Relaxed crystal structures

Ni5Ir (C2/m), relaxed in r2SCAN:
{"group": "C2/m", "cell": {"a": 7.957, "b": 3.57, "c": 5.031, "beta": 108.52}, "sites": [["Ni", "2a", 0, 0, 0], ["Ni", "4i", 0.3329, 0, 0.1612], ["Ni", "4i", 0.3339, 0, 0.6713], ["Ir", "2c", 0, 0, 0.5]]}

ZrMn4Ni15 (P4/mmm), relaxed in r2SCAN:
{"group": "P4/mmm", "cell": {"a": 3.597, "c": 17.82}, "sites": [["Zr", "1a", 0, 0, 0], ["Mn", "2g", 0, 0, 0.207], ["Mn", "2g", 0, 0, 0.4021], ["Ni", "1c", 0.5, 0.5, 0], ["Ni", "2e", 0, 0.5, 0.5], ["Ni", "2h", 0.5, 0.5, 0.2052], ["Ni", "2h", 0.5, 0.5, 0.4019], ["Ni", "4i", 0, 0.5, 0.1079], ["Ni", "4i", 0, 0.5, 0.3041]]}

HfMn4Ni15 (P4/mmm), relaxed in r2SCAN:
{"group": "P4/mmm", "cell": {"a": 3.59, "c": 17.815}, "sites": [["Hf", "1a", 0, 0, 0], ["Mn", "2g", 0, 0, 0.2062], ["Mn", "2g", 0, 0, 0.4019], ["Ni", "1c", 0.5, 0.5, 0], ["Ni", "2e", 0, 0.5, 0.5], ["Ni", "2h", 0.5, 0.5, 0.2044], ["Ni", "2h", 0.5, 0.5, 0.4017], ["Ni", "4i", 0, 0.5, 0.1068], ["Ni", "4i", 0, 0.5, 0.3036]]}

MnNi3Ga (Immm), relaxed in r2SCAN:
{"group": "Immm", "cell": {"a": 18.561, "b": 3.699, "c": 6.755}, "sites": [["Mn", "4f", 0.0938, 0.5, 0], ["Mn", "4f", 0.3002, 0.5, 0], ["Ga", "4e", 0.1969, 0, 0], ["Ga", "4e", 0.4035, 0, 0], ["Ni", "2a", 0, 0, 0], ["Ni", "2c", 0.5, 0.5, 0], ["Ni", "8m", 0.0974, 0, 0.2537], ["Ni", "8m", 0.3009, 0, 0.2498], ["Ni", "4j", 0.5, 0, 0.2455]]}
